Relaxed structures from a DFT study of Hf(N(CH3)2)2(NH3)Cp adsorbed on Hf/N-terminated HfN(100)

They can include metastable forms and reference structures, such as a clean host or a free molecule. Learned potentials proposed many of the starting structures, and made any amorphous part.

A slab (C9H20Hf61N63), relaxed in rev-vdW-DF2 with the first 60 atoms held:
153
Lattice="13.205 0 0 -6.2141 11.6514 0 0 0 25" pbc="T T F"
N 0.01 0 6
Hf 8.166 0.388 6
N 3.117 0.777 6
Hf 11.273 1.165 6
N 6.224 1.554 6
Hf 1.175 1.942 6
N 9.331 2.33 6
Hf 4.282 2.719 6
N -0.767 3.107 6
Hf 7.389 3.495 6
N 2.34 3.884 6
Hf 10.496 4.272 6
N 5.447 4.661 6
Hf 0.398 5.049 6
N 8.554 5.437 6
Hf 3.505 5.826 6
N -1.544 6.214 6
Hf 6.613 6.603 6
N 1.563 6.991 6
Hf -3.485 7.379 6
N 4.671 7.768 6
Hf -0.378 8.156 6
N 7.778 8.544 6
Hf 2.729 8.933 6
N -2.32 9.321 6
Hf 5.836 9.71 6
N 0.787 10.098 6
Hf -4.262 10.486 6
N 3.894 10.875 6
Hf -1.155 11.263 6
Hf 0.01 0 8.265
N 8.166 0.388 8.265
Hf 3.117 0.777 8.265
N 11.273 1.165 8.265
Hf 6.224 1.554 8.265
N 1.175 1.942 8.265
Hf 9.331 2.33 8.265
N 4.282 2.719 8.265
Hf -0.767 3.107 8.265
N 7.389 3.495 8.265
Hf 2.34 3.884 8.265
N 10.496 4.272 8.265
Hf 5.447 4.661 8.265
N 0.398 5.049 8.265
Hf 8.554 5.437 8.265
N 3.505 5.826 8.265
Hf -1.544 6.214 8.265
N 6.613 6.603 8.265
Hf 1.563 6.991 8.265
N -3.485 7.379 8.265
Hf 4.671 7.768 8.265
N -0.378 8.156 8.265
Hf 7.778 8.544 8.265
N 2.729 8.933 8.265
Hf -2.32 9.321 8.265
N 5.836 9.71 8.265
Hf 0.787 10.098 8.265
N -4.262 10.486 8.265
Hf 3.894 10.875 8.265
N -1.155 11.263 8.265
Hf 8.169 0.389 10.525
Hf 11.274 1.166 10.524
Hf 1.186 1.955 10.532
Hf 4.277 2.739 10.513
Hf 7.38 3.501 10.534
Hf 10.496 4.268 10.529
Hf 0.422 5.052 10.527
Hf 6.592 6.594 10.527
Hf -3.485 7.376 10.531
Hf -0.364 8.147 10.524
Hf 2.735 8.902 10.547
Hf 5.825 9.693 10.523
Hf -4.263 10.482 10.527
Hf -1.158 11.261 10.525
N 3.121 0.784 10.563
N 6.217 1.557 10.566
N 9.328 2.331 10.562
N -0.758 3.112 10.57
N 2.346 3.895 10.609
N 5.441 4.666 10.611
N 8.546 5.438 10.569
Hf 3.503 5.834 10.612
N -1.534 6.21 10.558
N 1.56 6.986 10.575
N 4.673 7.761 10.574
N 7.769 8.537 10.557
N -2.315 9.314 10.562
N 0.793 10.092 10.559
N 3.891 10.867 10.56
N -6.206 11.649 10.569
Hf 0.02 0.001 12.71
Hf 3.121 0.742 12.709
Hf 6.234 1.528 12.708
Hf 9.33 2.326 12.718
N 4.291 2.69 12.74
Hf -0.781 3.096 12.713
Hf 8.57 5.431 12.712
Hf -1.563 6.205 12.705
Hf 7.801 8.545 12.705
Hf -2.325 9.317 12.71
Hf 0.781 10.11 12.702
Hf 3.89 10.893 12.704
N 0.389 5.034 12.78
N 6.628 6.593 12.782
N -0.396 8.16 12.811
N 2.721 8.973 12.84
N 5.851 9.724 12.805
N 8.168 0.386 12.858
N 11.278 1.163 12.855
N 1.177 1.932 12.853
N 7.392 3.482 12.856
Hf 2.34 3.857 12.857
N 10.501 4.264 12.866
Hf 5.462 4.64 12.859
N 3.501 5.843 12.912
Hf 1.532 7.005 12.863
N -3.488 7.37 12.869
Hf 4.689 7.797 12.86
N -4.264 10.481 12.862
N -1.157 11.253 12.859
H 2.961 2.755 14.865
H 5.455 3.386 14.868
N 1.273 6.822 15.141
N 4.996 7.768 15.138
C 3.249 3.741 15.292
C 4.73 4.118 15.288
H 0.387 4.895 15.271
Hf 3.455 6.035 15.253
H -0.785 6.252 15.307
H 6.705 6.513 15.273
H 7.072 8.269 15.3
H -0.033 8.492 15.31
H 5.322 9.864 15.293
H 1.702 8.895 15.409
H 3.611 9.369 15.4
C 0.236 5.918 15.634
C 6.342 7.483 15.631
C 0.948 8.145 15.694
C 4.636 9.085 15.684
C 2.764 4.076 16.638
C 4.998 4.653 16.631
H 0.201 5.905 16.745
H 6.381 7.496 16.742
H 0.851 8.136 16.801
H 4.729 9.131 16.79
H 1.756 3.887 17.001
H 5.975 4.972 16.989
H 2.897 8.216 17.302
C 3.841 4.527 17.417
N 3.153 7.229 17.384
H 2.421 6.773 17.933
H 4.016 7.186 17.931
H 3.765 4.835 18.462

A slab (C9H20Hf61N63), relaxed in rev-vdW-DF2 with the first 60 atoms held:
153
Lattice="13.205 0 0 -6.2141 11.6514 0 0 0 25" pbc="T T F"
N 0.01 0 6
Hf 8.166 0.388 6
N 3.117 0.777 6
Hf 11.273 1.165 6
N 6.224 1.554 6
Hf 1.175 1.942 6
N 9.331 2.33 6
Hf 4.282 2.719 6
N -0.767 3.107 6
Hf 7.389 3.495 6
N 2.34 3.884 6
Hf 10.496 4.272 6
N 5.447 4.661 6
Hf 0.398 5.049 6
N 8.554 5.437 6
Hf 3.505 5.826 6
N -1.544 6.214 6
Hf 6.613 6.603 6
N 1.563 6.991 6
Hf -3.485 7.379 6
N 4.671 7.768 6
Hf -0.378 8.156 6
N 7.778 8.544 6
Hf 2.729 8.933 6
N -2.32 9.321 6
Hf 5.836 9.71 6
N 0.787 10.098 6
Hf -4.262 10.486 6
N 3.894 10.875 6
Hf -1.155 11.263 6
Hf 0.01 0 8.265
N 8.166 0.388 8.265
Hf 3.117 0.777 8.265
N 11.273 1.165 8.265
Hf 6.224 1.554 8.265
N 1.175 1.942 8.265
Hf 9.331 2.33 8.265
N 4.282 2.719 8.265
Hf -0.767 3.107 8.265
N 7.389 3.495 8.265
Hf 2.34 3.884 8.265
N 10.496 4.272 8.265
Hf 5.447 4.661 8.265
N 0.398 5.049 8.265
Hf 8.554 5.437 8.265
N 3.505 5.826 8.265
Hf -1.544 6.214 8.265
N 6.613 6.603 8.265
Hf 1.563 6.991 8.265
N -3.485 7.379 8.265
Hf 4.671 7.768 8.265
N -0.378 8.156 8.265
Hf 7.778 8.544 8.265
N 2.729 8.933 8.265
Hf -2.32 9.321 8.265
N 5.836 9.71 8.265
Hf 0.787 10.098 8.265
N -4.262 10.486 8.265
Hf 3.894 10.875 8.265
N -1.155 11.263 8.265
Hf 8.168 0.383 10.526
Hf 11.296 1.175 10.524
Hf 4.262 2.708 10.53
Hf 7.391 3.498 10.527
Hf 10.516 4.262 10.527
Hf 0.398 5.024 10.537
Hf 3.5 5.816 10.531
Hf 6.615 6.606 10.523
Hf -3.49 7.38 10.526
Hf -0.377 8.158 10.526
Hf 2.73 8.935 10.523
Hf 5.842 9.72 10.527
Hf -4.265 10.512 10.525
Hf -1.173 11.276 10.527
N 0.017 0.012 10.606
N 3.115 0.777 10.585
N 6.219 1.555 10.562
N 9.338 2.329 10.559
N -0.769 3.105 10.59
N 2.336 3.877 10.591
N 5.444 4.657 10.557
N 8.564 5.434 10.564
N -1.539 6.21 10.566
N 1.56 6.985 10.563
N 4.669 7.765 10.566
N 7.781 8.556 10.568
N -2.325 9.328 10.561
N 0.779 10.104 10.566
N 3.902 10.882 10.566
Hf 1.174 1.946 10.663
Hf 6.236 1.556 12.703
Hf 9.315 2.323 12.703
Hf 5.481 4.669 12.701
Hf 8.552 5.441 12.711
Hf -1.549 6.23 12.706
Hf 1.56 7.015 12.709
Hf 4.677 7.775 12.716
Hf 7.774 8.526 12.72
Hf -2.321 9.311 12.705
Hf 0.791 10.097 12.712
Hf 3.878 10.862 12.715
N 11.251 1.154 12.765
N 4.324 2.726 12.811
Hf 2.37 3.913 12.806
N 10.481 4.274 12.808
N 0.386 5.086 12.814
N 3.515 5.848 12.819
N -4.26 10.467 12.78
N -1.15 11.253 12.811
Hf 6.979 11.613 12.805
N 8.165 0.384 12.863
Hf 3.114 0.775 12.9
N 1.168 1.949 12.941
Hf -0.781 3.102 12.911
N 7.394 3.497 12.859
N 6.614 6.606 12.858
N -3.487 7.378 12.863
N -0.38 8.161 12.856
N 2.73 8.932 12.857
N 5.831 9.702 12.851
H 3.471 4.637 14.842
N 3.064 0.507 15.17
Hf 1.284 2.166 15.235
N -1.071 2.848 15.178
H 11.437 0.838 15.276
H 4.879 1.629 15.269
H 10.139 2.064 15.29
H 0.89 5.271 15.293
H -2.819 10.048 15.325
H -4.533 10.546 15.337
H 10.578 4.282 15.358
H -0.993 4.979 15.43
H -1.14 11.51 15.386
C 2.79 4.11 15.525
C 11.182 1.844 15.64
C 4.431 0.71 15.681
C -1.597 4.11 15.727
C -3.529 10.841 15.675
C 1.453 4.526 15.847
H 6.905 11.533 16.388
C 3.227 3.253 16.575
H 4.222 2.843 16.672
H 4.459 0.773 16.788
H 11.101 1.832 16.752
H -1.657 4.096 16.834
H -3.474 10.79 16.787
N 0.411 0.651 16.855
C 1.077 3.872 17.057
H 1.135 0.23 17.443
H -0.261 1.118 17.471
C 2.183 3.099 17.5
H 0.138 3.985 17.587
H 2.223 2.497 18.407
